Relaxed structures from a DFT study of interstitial F at the 1/2⟨110⟩ 60° dislocation in Cu (Fm-3m)

They can include metastable forms and reference structures, such as a clean host or a free molecule. Learned potentials proposed many of the starting structures, and made any amorphous part.

The defect in the dipole's cell (Cu630F), relaxed in PBEsol with the first 426 atoms held:
631
Lattice="38.3183 0 -0.6299 1.134 24.7042 0.6525 0 0 7.559" pbc="T T T"
Cu 18.339 0.992 -0.262
Cu 37.302 9.267 -0.253
Cu 22.832 0.849 -0.23
Cu 19.851 2.97 -0.183
Cu 24.316 2.868 -0.147
Cu 25.798 4.902 -0.086
Cu 21.376 4.965 -0.121
Cu 16.905 5.121 -0.135
Cu 22.924 6.986 -0.073
Cu 27.272 6.958 -0.053
Cu 31.613 7.018 -0.056
Cu 18.603 7.118 -0.092
Cu 35.933 7.139 -0.117
Cu 33.022 9.123 -0.106
Cu 37.722 3.107 0.033
Cu 34.618 5.036 -0.019
Cu 24.434 9.028 -0.037
Cu 28.729 9.04 -0.048
Cu 20.152 9.137 -0.045
Cu 25.911 11.092 -0.016
Cu 21.645 11.161 -0.004
Cu 23.115 13.19 0.03
Cu 20.353 15.375 0.083
Cu 21.868 17.389 0.132
Cu 1.882 7.311 0.271
Cu 22.476 23.546 0.329
Cu 2.519 1.179 0.718
Cu 0.779 5.183 0.729
Cu 3.948 3.23 0.837
Cu 7.054 1.239 0.867
Cu 20.588 0.906 1.011
Cu 16.083 1.089 0.986
Cu 11.574 1.232 0.953
Cu 8.514 3.272 1.002
Cu 5.376 5.264 1.049
Cu 22.087 2.905 1.091
Cu 17.604 3.058 1.067
Cu 13.071 3.241 1.051
Cu 19.151 5.034 1.129
Cu 14.624 5.216 1.125
Cu 9.965 5.306 1.124
Cu 38.073 7.225 1.056
Cu 35.164 9.186 1.094
Cu 23.59 4.921 1.154
Cu 28.002 4.907 1.194
Cu 32.408 4.977 1.225
Cu 20.756 7.04 1.176
Cu 25.098 6.959 1.198
Cu 29.444 6.98 1.209
Cu 33.777 7.071 1.185
Cu 16.478 7.215 1.163
Cu 8.213 7.37 1.197
Cu 12.332 7.409 1.169
Cu 26.582 9.021 1.222
Cu 22.288 9.067 1.22
Cu 30.876 9.075 1.191
Cu 18.027 9.23 1.212
Cu 13.807 9.441 1.219
Cu 9.595 9.493 1.25
Cu 36.843 5.107 1.274
Cu 5.38 9.435 1.33
Cu 23.778 11.107 1.253
Cu 19.519 11.247 1.256
Cu 6.79 11.538 1.327
Cu 15.279 11.455 1.26
Cu 11.032 11.574 1.276
Cu 20.992 13.262 1.296
Cu 16.753 13.47 1.3
Cu 8.23 13.638 1.325
Cu 12.496 13.624 1.302
Cu 22.46 15.28 1.336
Cu 18.243 15.485 1.344
Cu 9.696 15.72 1.333
Cu 13.987 15.659 1.337
Cu 6.839 17.767 1.347
Cu 4.005 7.338 1.35
Cu 2.533 11.462 1.442
Cu 3.964 13.57 1.393
Cu 5.401 15.675 1.358
Cu 19.789 17.499 1.393
Cu 15.524 17.684 1.382
Cu 11.186 17.778 1.36
Cu 21.692 19.502 1.432
Cu 17.148 19.687 1.429
Cu 8.288 19.837 1.367
Cu 12.703 19.811 1.406
Cu 5.296 21.849 1.355
Cu 9.753 21.882 1.421
Cu 6.732 23.905 1.412
Cu 1.119 9.351 1.524
Cu 18.7 21.659 1.49
Cu 14.21 21.822 1.469
Cu 15.713 23.815 1.548
Cu 11.227 23.913 1.505
Cu 20.22 23.628 1.573
Cu 1.669 3.186 1.986
Cu 4.785 1.219 2.052
Cu 9.318 1.248 2.18
Cu 13.827 1.177 2.232
Cu 6.231 3.251 2.2
Cu 3.078 5.236 2.17
Cu 38.716 11.397 2.162
Cu 22.832 0.849 2.29
Cu 18.339 0.992 2.257
Cu 19.851 2.97 2.336
Cu 15.343 3.156 2.32
Cu 10.794 3.279 2.294
Cu 37.302 9.267 2.267
Cu 24.316 2.868 2.373
Cu 25.798 4.902 2.434
Cu 21.376 4.965 2.399
Cu 16.905 5.121 2.384
Cu 7.662 5.286 2.365
Cu 12.299 5.29 2.387
Cu 22.924 6.986 2.447
Cu 18.603 7.118 2.427
Cu 35.933 7.139 2.403
Cu 14.389 7.326 2.424
Cu 10.282 7.41 2.438
Cu 33.022 9.123 2.414
Cu 34.618 5.036 2.501
Cu 27.272 6.958 2.466
Cu 31.613 7.018 2.463
Cu 6.117 7.343 2.503
Cu 24.434 9.028 2.483
Cu 28.729 9.04 2.472
Cu 20.152 9.137 2.475
Cu 15.915 9.339 2.473
Cu 7.49 9.461 2.54
Cu 11.7 9.499 2.49
Cu 25.911 11.092 2.504
Cu 21.645 11.161 2.515
Cu 17.398 11.351 2.517
Cu 13.156 11.537 2.525
Cu 23.115 13.19 2.549
Cu 37.722 3.107 2.552
Cu 4.665 11.505 2.634
Cu 8.911 11.566 2.556
Cu 18.872 13.364 2.558
Cu 6.098 13.609 2.611
Cu 10.362 13.648 2.569
Cu 14.627 13.561 2.56
Cu 20.353 15.375 2.603
Cu 16.121 15.583 2.602
Cu 7.548 15.706 2.6
Cu 11.843 15.705 2.593
Cu 4.669 17.732 2.61
Cu 13.359 17.744 2.632
Cu 9.011 17.784 2.611
Cu 6.086 19.815 2.609
Cu 10.493 19.836 2.647
Cu 7.524 21.876 2.647
Cu 4.482 23.87 2.623
Cu 3.256 9.406 2.669
Cu 1.828 13.517 2.715
Cu 3.254 15.63 2.651
Cu 21.868 17.389 2.652
Cu 17.672 17.601 2.65
Cu 19.401 19.596 2.692
Cu 14.919 19.76 2.68
Cu 16.449 21.751 2.742
Cu 11.98 21.866 2.709
Cu 8.982 23.918 2.724
Cu 1.882 7.311 2.79
Cu 20.964 21.561 2.758
Cu 22.476 23.546 2.849
Cu 17.964 23.725 2.821
Cu 13.468 23.881 2.791
Cu 2.519 1.179 3.238
Cu 0.779 5.183 3.249
Cu 7.054 1.239 3.387
Cu 3.948 3.23 3.357
Cu 20.588 0.906 3.531
Cu 16.083 1.089 3.505
Cu 11.574 1.232 3.472
Cu 8.514 3.272 3.521
Cu 22.087 2.905 3.61
Cu 17.604 3.058 3.587
Cu 13.071 3.241 3.571
Cu 19.151 5.034 3.649
Cu 14.624 5.216 3.644
Cu 5.376 5.264 3.569
Cu 9.965 5.306 3.644
Cu 38.073 7.225 3.576
Cu 35.164 9.186 3.614
Cu 23.59 4.921 3.674
Cu 28.002 4.907 3.713
Cu 32.408 4.977 3.744
Cu 20.756 7.04 3.696
Cu 25.098 6.959 3.718
Cu 29.444 6.98 3.729
Cu 33.777 7.071 3.705
Cu 16.478 7.215 3.683
Cu 8.213 7.37 3.717
Cu 12.332 7.409 3.689
Cu 26.582 9.021 3.741
Cu 22.288 9.067 3.739
Cu 30.876 9.075 3.711
Cu 18.027 9.23 3.732
Cu 13.807 9.441 3.739
Cu 36.843 5.107 3.793
Cu 5.38 9.435 3.849
Cu 9.595 9.493 3.769
Cu 23.778 11.107 3.772
Cu 19.519 11.247 3.776
Cu 6.79 11.538 3.847
Cu 15.279 11.455 3.779
Cu 11.032 11.574 3.796
Cu 20.992 13.262 3.816
Cu 16.753 13.47 3.819
Cu 8.23 13.638 3.844
Cu 12.496 13.624 3.822
Cu 4.005 7.338 3.87
Cu 3.964 13.57 3.913
Cu 22.46 15.28 3.855
Cu 18.243 15.485 3.864
Cu 5.401 15.675 3.878
Cu 9.696 15.72 3.853
Cu 13.987 15.659 3.857
Cu 19.789 17.499 3.913
Cu 15.524 17.684 3.902
Cu 6.839 17.767 3.866
Cu 11.186 17.778 3.88
Cu 17.148 19.687 3.948
Cu 8.288 19.837 3.887
Cu 12.703 19.811 3.925
Cu 5.296 21.849 3.875
Cu 9.753 21.882 3.941
Cu 6.732 23.905 3.932
Cu 1.119 9.351 4.043
Cu 2.533 11.462 3.961
Cu 21.692 19.502 3.951
Cu 18.7 21.659 4.01
Cu 14.21 21.822 3.989
Cu 11.227 23.913 4.024
Cu 20.22 23.628 4.093
Cu 15.713 23.815 4.068
Cu 1.669 3.186 4.505
Cu 4.785 1.219 4.571
Cu 9.318 1.248 4.7
Cu 6.231 3.251 4.719
Cu 3.078 5.236 4.69
Cu 38.716 11.397 4.681
Cu 22.832 0.849 4.81
Cu 18.339 0.992 4.777
Cu 13.827 1.177 4.751
Cu 15.343 3.156 4.84
Cu 10.794 3.279 4.814
Cu 37.302 9.267 4.786
Cu 24.316 2.868 4.892
Cu 19.851 2.97 4.856
Cu 21.376 4.965 4.919
Cu 16.905 5.121 4.904
Cu 7.662 5.286 4.885
Cu 12.299 5.29 4.907
Cu 18.603 7.118 4.947
Cu 35.933 7.139 4.922
Cu 14.389 7.326 4.943
Cu 33.022 9.123 4.934
Cu 25.798 4.902 4.953
Cu 34.618 5.036 5.02
Cu 22.924 6.986 4.966
Cu 27.272 6.958 4.986
Cu 31.613 7.018 4.983
Cu 6.117 7.343 5.022
Cu 10.282 7.41 4.958
Cu 24.434 9.028 5.003
Cu 28.729 9.04 4.992
Cu 20.152 9.137 4.994
Cu 15.915 9.339 4.992
Cu 11.7 9.499 5.01
Cu 25.911 11.092 5.023
Cu 21.645 11.161 5.035
Cu 17.398 11.351 5.037
Cu 13.156 11.537 5.045
Cu 37.722 3.107 5.072
Cu 7.49 9.461 5.06
Cu 8.911 11.566 5.076
Cu 23.115 13.19 5.069
Cu 18.872 13.364 5.078
Cu 6.098 13.609 5.131
Cu 10.362 13.648 5.089
Cu 14.627 13.561 5.08
Cu 20.353 15.375 5.122
Cu 16.121 15.583 5.122
Cu 7.548 15.706 5.12
Cu 11.843 15.705 5.113
Cu 4.669 17.732 5.129
Cu 9.011 17.784 5.13
Cu 6.086 19.815 5.129
Cu 4.482 23.87 5.142
Cu 3.256 9.406 5.188
Cu 4.665 11.505 5.153
Cu 1.828 13.517 5.234
Cu 3.254 15.63 5.17
Cu 21.868 17.389 5.172
Cu 17.672 17.601 5.17
Cu 13.359 17.744 5.151
Cu 19.401 19.596 5.211
Cu 10.493 19.836 5.167
Cu 14.919 19.76 5.199
Cu 7.524 21.876 5.167
Cu 11.98 21.866 5.229
Cu 8.982 23.918 5.244
Cu 1.882 7.311 5.31
Cu 20.964 21.561 5.278
Cu 16.449 21.751 5.262
Cu 17.964 23.725 5.341
Cu 13.468 23.881 5.311
Cu 22.476 23.546 5.368
Cu 2.519 1.179 5.758
Cu 0.779 5.183 5.768
Cu 7.054 1.239 5.907
Cu 3.948 3.23 5.877
Cu 16.083 1.089 6.025
Cu 11.574 1.232 5.992
Cu 8.514 3.272 6.041
Cu 20.588 0.906 6.05
Cu 22.087 2.905 6.13
Cu 17.604 3.058 6.107
Cu 13.071 3.241 6.09
Cu 5.376 5.264 6.088
Cu 38.073 7.225 6.096
Cu 35.164 9.186 6.133
Cu 23.59 4.921 6.194
Cu 28.002 4.907 6.233
Cu 19.151 5.034 6.168
Cu 14.624 5.216 6.164
Cu 9.965 5.306 6.164
Cu 20.756 7.04 6.215
Cu 25.098 6.959 6.237
Cu 29.444 6.98 6.249
Cu 33.777 7.071 6.224
Cu 16.478 7.215 6.202
Cu 8.213 7.37 6.236
Cu 12.332 7.409 6.209
Cu 30.876 9.075 6.231
Cu 32.408 4.977 6.264
Cu 36.843 5.107 6.313
Cu 26.582 9.021 6.261
Cu 22.288 9.067 6.259
Cu 18.027 9.23 6.251
Cu 13.807 9.441 6.258
Cu 9.595 9.493 6.289
Cu 23.778 11.107 6.292
Cu 19.519 11.247 6.296
Cu 15.279 11.455 6.299
Cu 11.032 11.574 6.316
Cu 20.992 13.262 6.335
Cu 16.753 13.47 6.339
Cu 12.496 13.624 6.342
Cu 4.005 7.338 6.389
Cu 5.38 9.435 6.369
Cu 6.79 11.538 6.367
Cu 3.964 13.57 6.433
Cu 8.23 13.638 6.364
Cu 22.46 15.28 6.375
Cu 18.243 15.485 6.384
Cu 5.401 15.675 6.397
Cu 9.696 15.72 6.373
Cu 13.987 15.659 6.377
Cu 19.789 17.499 6.433
Cu 15.524 17.684 6.422
Cu 6.839 17.767 6.386
Cu 11.186 17.778 6.4
Cu 8.288 19.837 6.406
Cu 12.703 19.811 6.445
Cu 5.296 21.849 6.395
Cu 2.533 11.462 6.481
Cu 21.692 19.502 6.471
Cu 17.148 19.687 6.468
Cu 18.7 21.659 6.53
Cu 14.21 21.822 6.509
Cu 9.753 21.882 6.461
Cu 6.732 23.905 6.452
Cu 11.227 23.913 6.544
Cu 1.119 9.351 6.563
Cu 20.22 23.628 6.614
Cu 15.713 23.815 6.588
Cu 1.669 3.186 7.025
Cu 4.785 1.219 7.091
Cu 9.318 1.248 7.22
Cu 6.231 3.251 7.239
Cu 3.078 5.236 7.209
Cu 38.716 11.397 7.201
Cu 13.827 1.177 7.271
Cu 10.794 3.279 7.334
Cu 15.343 3.156 7.359
Cu 7.662 5.286 7.405
Cu 12.299 5.29 7.426
Cu 6.117 7.343 7.542
Cu 14.389 7.326 7.463
Cu 10.282 7.41 7.478
Cu 15.915 9.339 7.512
Cu 11.7 9.499 7.53
Cu 7.49 9.461 7.58
Cu 17.398 11.351 7.556
Cu 13.156 11.537 7.565
Cu 8.911 11.566 7.595
Cu 18.872 13.364 7.599
Cu 10.362 13.648 7.61
Cu 14.627 13.561 7.599
Cu 16.121 15.583 7.641
Cu 7.548 15.706 7.64
Cu 11.843 15.705 7.633
Cu 4.669 17.732 7.649
Cu 6.086 19.815 7.648
Cu 3.256 9.406 7.708
Cu 4.665 11.505 7.673
Cu 6.098 13.609 7.651
Cu 3.254 15.63 7.69
Cu 17.672 17.601 7.689
Cu 13.359 17.744 7.671
Cu 9.011 17.784 7.651
Cu 19.401 19.596 7.732
Cu 10.493 19.836 7.686
Cu 14.919 19.76 7.72
Cu 7.524 21.876 7.688
Cu 11.98 21.866 7.75
Cu 4.482 23.87 7.662
Cu 1.828 13.517 7.754
Cu 20.964 21.561 7.798
Cu 16.449 21.751 7.781
Cu 8.982 23.918 7.763
Cu 13.468 23.881 7.83
Cu 17.964 23.725 7.86
Cu 27.309 0.838 -0.16
Cu 34.45 11.234 -0.181
Cu 28.771 2.871 -0.078
Cu 30.178 11.13 -0.064
Cu 31.615 13.226 -0.094
Cu 31.813 0.871 -0.042
Cu 36.318 1.028 0.012
Cu 33.229 2.951 -0.023
Cu 30.205 4.934 -0.048
Cu 27.359 13.165 -0.007
Cu 28.777 15.255 0.002
Cu 30.144 17.364 0.022
Cu 24.563 15.234 0.061
Cu 25.973 17.315 0.109
Cu 23.962 19.443 0.171
Cu 28.565 19.447 0.179
Cu 25.47 21.475 0.258
Cu 30.049 21.487 0.342
Cu 26.964 23.512 0.37
Cu 34.66 21.562 0.637
Cu 31.511 23.513 0.553
Cu 33.288 19.503 0.654
Cu 37.84 19.651 0.714
Cu 39.18 21.741 0.686
Cu 36.044 23.649 0.651
Cu 36.545 17.526 0.842
Cu 38.013 13.444 0.903
Cu 36.585 11.308 0.994
Cu 35.173 15.39 0.98
Cu 25.07 0.831 1.056
Cu 26.543 2.863 1.145
Cu 32.315 11.173 1.149
Cu 33.75 13.275 1.087
Cu 32.255 17.383 1.146
Cu 29.563 0.847 1.166
Cu 34.063 0.944 1.247
Cu 31 2.902 1.212
Cu 28.044 11.099 1.226
Cu 29.483 13.19 1.218
Cu 30.894 15.283 1.202
Cu 35.468 3.026 1.259
Cu 25.236 13.16 1.276
Cu 26.666 15.234 1.297
Cu 28.04 17.339 1.328
Cu 3.897 19.775 1.34
Cu 2.243 23.816 1.329
Cu 1.113 15.569 1.445
Cu 23.928 17.326 1.386
Cu 2.509 17.681 1.371
Cu 26.235 19.436 1.415
Cu 30.87 19.469 1.485
Cu 23.222 21.494 1.509
Cu 27.742 21.497 1.523
Cu 24.721 23.51 1.605
Cu 29.227 23.523 1.684
Cu 32.36 21.494 1.818
Cu 0.263 1.113 1.93
Cu 35.64 19.564 1.947
Cu 36.938 21.663 1.924
Cu 33.781 23.564 1.88
Cu 38.314 23.741 1.932
Cu 38.68 17.615 2.042
Cu 37.298 15.489 2.15
Cu 34.411 17.401 2.192
Cu 34.451 11.231 2.342
Cu 35.883 13.351 2.252
Cu 27.315 0.83 2.362
Cu 28.772 2.871 2.443
Cu 31.613 13.226 2.424
Cu 33.03 15.315 2.359
Cu 31.816 0.889 2.475
Cu 36.33 1.035 2.53
Cu 33.231 2.959 2.495
Cu 30.205 4.934 2.472
Cu 30.178 11.129 2.455
Cu 27.358 13.166 2.513
Cu 28.77 15.256 2.52
Cu 30.13 17.347 2.51
Cu 24.567 15.238 2.582
Cu 25.99 17.329 2.632
Cu 28.399 19.452 2.632
Cu 1.707 19.72 2.599
Cu 3.08 21.803 2.594
Cu 23.969 19.445 2.689
Cu 25.488 21.47 2.777
Cu 30.016 21.515 2.842
Cu 26.974 23.502 2.893
Cu 33.498 19.452 3.014
Cu 31.496 23.548 3.051
Cu 37.828 19.652 3.228
Cu 34.694 21.592 3.156
Cu 39.172 21.739 3.205
Cu 36.07 23.666 3.168
Cu 38.013 13.444 3.424
Cu 36.532 17.534 3.362
Cu 36.584 11.31 3.515
Cu 35.167 15.388 3.505
Cu 25.071 0.829 3.574
Cu 33.747 13.282 3.608
Cu 32.243 17.331 3.626
Cu 29.566 0.843 3.691
Cu 26.544 2.86 3.663
Cu 31 2.903 3.734
Cu 28.044 11.1 3.745
Cu 32.315 11.173 3.668
Cu 29.482 13.188 3.736
Cu 30.884 15.275 3.721
Cu 34.08 0.966 3.766
Cu 35.475 3.032 3.78
Cu 25.237 13.164 3.795
Cu 26.671 15.245 3.817
Cu 2.243 23.815 3.848
Cu 23.931 17.326 3.904
Cu 28.071 17.364 3.866
Cu 2.511 17.681 3.893
Cu 30.332 19.37 3.905
Cu 3.895 19.775 3.86
Cu 1.114 15.569 3.966
Cu 26.228 19.435 3.953
Cu 23.225 21.494 4.027
Cu 27.754 21.473 4.058
Cu 24.724 23.508 4.123
Cu 29.234 23.508 4.215
Cu 32.413 21.712 4.316
Cu 36.941 21.668 4.448
Cu 33.833 23.625 4.4
Cu 0.267 1.115 4.451
Cu 35.631 19.577 4.472
F 32.175 19.709 4.51
Cu 38.32 23.745 4.454
Cu 38.674 17.617 4.559
Cu 37.295 15.493 4.67
Cu 34.394 17.426 4.708
Cu 35.882 13.356 4.774
Cu 27.314 0.827 4.881
Cu 34.45 11.235 4.861
Cu 31.613 13.225 4.943
Cu 33.023 15.332 4.886
Cu 31.814 0.886 4.999
Cu 28.772 2.869 4.962
Cu 33.231 2.958 5.017
Cu 30.205 4.933 4.993
Cu 30.178 11.129 4.975
Cu 27.356 13.164 5.031
Cu 28.769 15.247 5.041
Cu 36.329 1.037 5.052
Cu 24.566 15.237 5.101
Cu 25.989 17.324 5.149
Cu 30.149 17.313 5.091
Cu 1.703 19.72 5.117
Cu 3.078 21.802 5.113
Cu 23.965 19.444 5.21
Cu 28.422 19.449 5.279
Cu 25.485 21.468 5.298
Cu 29.999 21.485 5.397
Cu 26.973 23.5 5.41
Cu 31.495 23.528 5.613
Cu 37.833 19.655 5.746
Cu 34.696 21.599 5.68
Cu 39.175 21.741 5.726
Cu 36.07 23.669 5.692
Cu 38.014 13.444 5.942
Cu 36.526 17.54 5.877
Cu 33.605 19.422 5.903
Cu 36.585 11.31 6.033
Cu 35.163 15.402 6.025
Cu 25.069 0.833 6.091
Cu 33.746 13.287 6.126
Cu 29.561 0.839 6.211
Cu 26.542 2.863 6.181
Cu 32.314 11.174 6.188
Cu 30.898 15.271 6.248
Cu 32.268 17.358 6.199
Cu 34.063 0.945 6.285
Cu 30.999 2.9 6.255
Cu 35.468 3.026 6.299
Cu 28.044 11.099 6.265
Cu 25.236 13.16 6.315
Cu 29.483 13.188 6.257
Cu 26.667 15.233 6.338
Cu 23.927 17.325 6.421
Cu 28.047 17.332 6.391
Cu 2.51 17.681 6.411
Cu 3.894 19.774 6.38
Cu 2.243 23.816 6.369
Cu 1.114 15.569 6.484
Cu 26.232 19.431 6.482
Cu 23.221 21.494 6.546
Cu 30.837 19.448 6.571
Cu 27.734 21.479 6.593
Cu 24.72 23.511 6.641
Cu 29.223 23.508 6.739
Cu 32.374 21.48 6.871
Cu 33.781 23.564 6.917
Cu 0.264 1.114 6.971
Cu 35.678 19.577 7.038
Cu 36.946 21.672 6.971
Cu 38.316 23.745 6.975
Cu 38.675 17.617 7.075
Cu 37.298 15.49 7.185
Cu 35.883 13.353 7.29
Cu 34.407 17.444 7.26
Cu 33.033 15.326 7.415
Cu 1.706 19.72 7.638
Cu 3.08 21.803 7.632

The defect in the perfect supercell (Cu243F), relaxed in PBEsol with the first 33 atoms held:
244
Lattice="19.6389 0 1.2598 10.9105 18.5157 1.2598 0 0 7.559" pbc="T T T"
Cu 8.001 2.057 1.26
Cu 5.092 4.115 1.26
Cu 13.82 4.115 1.26
Cu 8.728 0 2.52
Cu 5.819 2.057 2.52
Cu 10.183 2.057 2.52
Cu 2.91 4.115 2.52
Cu 17.457 6.172 2.52
Cu 21.821 6.172 2.52
Cu 18.912 8.229 2.52
Cu 8.001 2.057 3.78
Cu 5.092 4.115 3.78
Cu 13.82 4.115 3.78
Cu 19.639 6.172 3.78
Cu 8.728 0 5.039
Cu 5.819 2.057 5.039
Cu 10.183 2.057 5.039
Cu 2.91 4.115 5.039
Cu 17.457 6.172 5.039
Cu 21.821 6.172 5.039
Cu 18.912 8.229 5.039
Cu 8.001 2.057 6.299
Cu 5.092 4.115 6.299
Cu 13.82 4.115 6.299
Cu 19.639 6.172 6.299
Cu 8.728 0 7.559
Cu 5.819 2.057 7.559
Cu 10.183 2.057 7.559
Cu 2.91 4.115 7.559
Cu 17.457 6.172 7.559
Cu 21.821 6.172 7.559
Cu 18.912 8.229 7.559
Cu 19.639 6.172 8.819
Cu 2.196 0.02 1.26
Cu 6.551 0.003 1.26
Cu 10.908 0.002 1.26
Cu 15.266 0.024 1.259
Cu 3.641 2.063 1.26
Cu 12.364 2.056 1.26
Cu 16.726 2.077 1.26
Cu 9.456 4.107 1.26
Cu 6.544 6.16 1.26
Cu 10.914 6.153 1.26
Cu 15.276 6.174 1.259
Cu 7.999 8.2 1.26
Cu 12.373 8.206 1.26
Cu 9.458 10.25 1.26
Cu 13.827 10.282 1.26
Cu 11.135 12.189 1.257
F 9.453 13.375 1.259
Cu 12.403 14.41 1.259
Cu 4.371 0.004 2.521
Cu 13.089 0.003 2.518
Cu 17.451 0.034 2.518
Cu 1.456 2.066 2.521
Cu 14.543 2.069 2.52
Cu 18.91 2.074 2.52
Cu 7.273 4.108 2.52
Cu 11.64 4.106 2.52
Cu 16.001 4.124 2.52
Cu 20.367 4.12 2.52
Cu 4.36 6.167 2.52
Cu 8.728 6.155 2.52
Cu 13.097 6.162 2.52
Cu 5.805 8.21 2.52
Cu 10.187 8.197 2.519
Cu 14.551 8.226 2.519
Cu 23.265 8.223 2.52
Cu 7.232 10.23 2.517
Cu 11.66 10.233 2.545
Cu 16.007 10.284 2.519
Cu 20.359 10.284 2.52
Cu 24.704 10.275 2.52
Cu 13.152 12.343 2.544
Cu 17.466 12.344 2.519
Cu 21.803 12.341 2.52
Cu 26.148 12.336 2.52
Cu 14.579 14.408 2.518
Cu 18.916 14.403 2.519
Cu 23.25 14.401 2.52
Cu 27.413 14.559 2.522
Cu 11.678 16.517 2.517
Cu 16.017 16.465 2.52
Cu 20.368 16.46 2.519
Cu 24.723 16.464 2.519
Cu 29.092 16.497 2.519
Cu 8.605 12.177 2.676
Cu 10.303 14.573 2.677
Cu 2.184 0.004 3.779
Cu 6.551 0.002 3.78
Cu 10.908 0.002 3.778
Cu 15.264 0.025 3.783
Cu 19.639 0.022 3.783
Cu 3.638 2.059 3.779
Cu 12.364 2.056 3.779
Cu 16.725 2.078 3.78
Cu 9.456 4.106 3.779
Cu 18.184 4.123 3.78
Cu 6.545 6.163 3.781
Cu 10.916 6.152 3.78
Cu 15.276 6.173 3.779
Cu 7.999 8.208 3.783
Cu 12.376 8.205 3.783
Cu 16.733 8.227 3.778
Cu 21.089 8.227 3.78
Cu 9.475 10.231 3.794
Cu 13.838 10.275 3.784
Cu 18.184 10.284 3.779
Cu 22.533 10.281 3.781
Cu 10.927 12.334 3.778
Cu 15.301 12.342 3.784
Cu 19.635 12.342 3.78
Cu 23.971 12.337 3.779
Cu 12.425 14.402 3.794
Cu 16.747 14.402 3.778
Cu 21.084 14.403 3.779
Cu 25.396 14.403 3.805
Cu 13.84 16.467 3.782
Cu 18.192 16.461 3.778
Cu 22.543 16.46 3.778
Cu 26.891 16.515 3.805
Cu 4.371 0.005 5.037
Cu 13.083 0.009 5.039
Cu 17.445 0.035 5.04
Cu 1.456 2.067 5.038
Cu 14.542 2.069 5.039
Cu 18.911 2.075 5.04
Cu 7.273 4.109 5.039
Cu 11.64 4.105 5.039
Cu 16 4.125 5.04
Cu 20.367 4.121 5.04
Cu 4.364 6.171 5.04
Cu 8.729 6.155 5.039
Cu 13.098 6.162 5.039
Cu 5.817 8.226 5.039
Cu 10.195 8.195 5.038
Cu 14.556 8.221 5.04
Cu 23.269 8.225 5.041
Cu 7.271 10.283 5.039
Cu 11.658 10.27 5.039
Cu 16.014 10.281 5.04
Cu 20.358 10.284 5.039
Cu 24.71 10.278 5.043
Cu 8.729 12.348 5.039
Cu 13.116 12.331 5.038
Cu 17.467 12.343 5.039
Cu 21.804 12.342 5.04
Cu 10.182 14.399 5.039
Cu 14.583 14.402 5.038
Cu 18.916 14.402 5.038
Cu 23.249 14.404 5.044
Cu 27.622 14.412 5.039
Cu 11.64 16.463 5.039
Cu 16.019 16.463 5.038
Cu 20.366 16.46 5.038
Cu 24.711 16.471 5.043
Cu 26.124 12.345 5.055
Cu 29.073 16.517 5.054
Cu 2.196 0.021 6.298
Cu 6.551 0.003 6.298
Cu 10.907 0.002 6.3
Cu 15.263 0.026 6.295
Cu 19.64 0.022 6.295
Cu 3.641 2.063 6.299
Cu 12.364 2.057 6.3
Cu 16.724 2.078 6.299
Cu 9.457 4.106 6.299
Cu 18.184 4.124 6.299
Cu 6.545 6.164 6.298
Cu 10.915 6.152 6.299
Cu 15.276 6.173 6.3
Cu 8 8.208 6.295
Cu 12.376 8.205 6.295
Cu 16.732 8.227 6.3
Cu 21.089 8.227 6.299
Cu 9.477 10.229 6.283
Cu 13.839 10.275 6.295
Cu 18.185 10.284 6.3
Cu 22.532 10.282 6.3
Cu 10.928 12.334 6.299
Cu 15.301 12.342 6.294
Cu 19.634 12.342 6.3
Cu 23.968 12.344 6.3
Cu 12.427 14.401 6.282
Cu 16.747 14.403 6.298
Cu 21.083 14.402 6.299
Cu 25.434 14.415 6.3
Cu 13.841 16.467 6.295
Cu 18.192 16.461 6.299
Cu 22.536 16.464 6.298
Cu 26.892 16.476 6.299
Cu 8.61 12.172 7.401
Cu 10.307 14.569 7.402
Cu 11.659 10.232 7.534
Cu 13.153 12.344 7.533
Cu 26.125 12.344 7.544
Cu 29.074 16.515 7.544
Cu 4.375 0.007 7.559
Cu 13.089 0.004 7.559
Cu 17.452 0.034 7.559
Cu 1.457 2.07 7.559
Cu 14.543 2.069 7.559
Cu 18.912 2.075 7.558
Cu 7.273 4.109 7.559
Cu 11.639 4.106 7.559
Cu 16 4.124 7.559
Cu 20.367 4.121 7.558
Cu 4.361 6.167 7.559
Cu 8.73 6.156 7.558
Cu 13.097 6.161 7.559
Cu 5.805 8.21 7.559
Cu 10.188 8.196 7.56
Cu 14.551 8.227 7.56
Cu 23.268 8.225 7.557
Cu 7.233 10.23 7.561
Cu 16.007 10.285 7.56
Cu 20.358 10.284 7.56
Cu 24.71 10.279 7.556
Cu 17.466 12.342 7.559
Cu 21.803 12.343 7.56
Cu 14.58 14.409 7.559
Cu 18.915 14.402 7.558
Cu 23.249 14.404 7.554
Cu 27.623 14.412 7.56
Cu 11.679 16.517 7.561
Cu 16.018 16.464 7.558
Cu 20.366 16.461 7.559
Cu 24.711 16.471 7.553
Cu 19.641 0.03 8.818
Cu 18.184 4.123 8.819
Cu 16.732 8.228 8.819
Cu 21.089 8.227 8.819
Cu 18.182 10.285 8.82
Cu 22.533 10.281 8.818
Cu 15.3 12.344 8.818
Cu 19.634 12.342 8.819
Cu 23.971 12.337 8.82
Cu 16.747 14.405 8.818
Cu 21.084 14.401 8.819
Cu 25.397 14.403 8.794
Cu 13.847 16.471 8.818
Cu 18.192 16.461 8.819
Cu 22.544 16.461 8.819
Cu 26.89 16.514 8.793
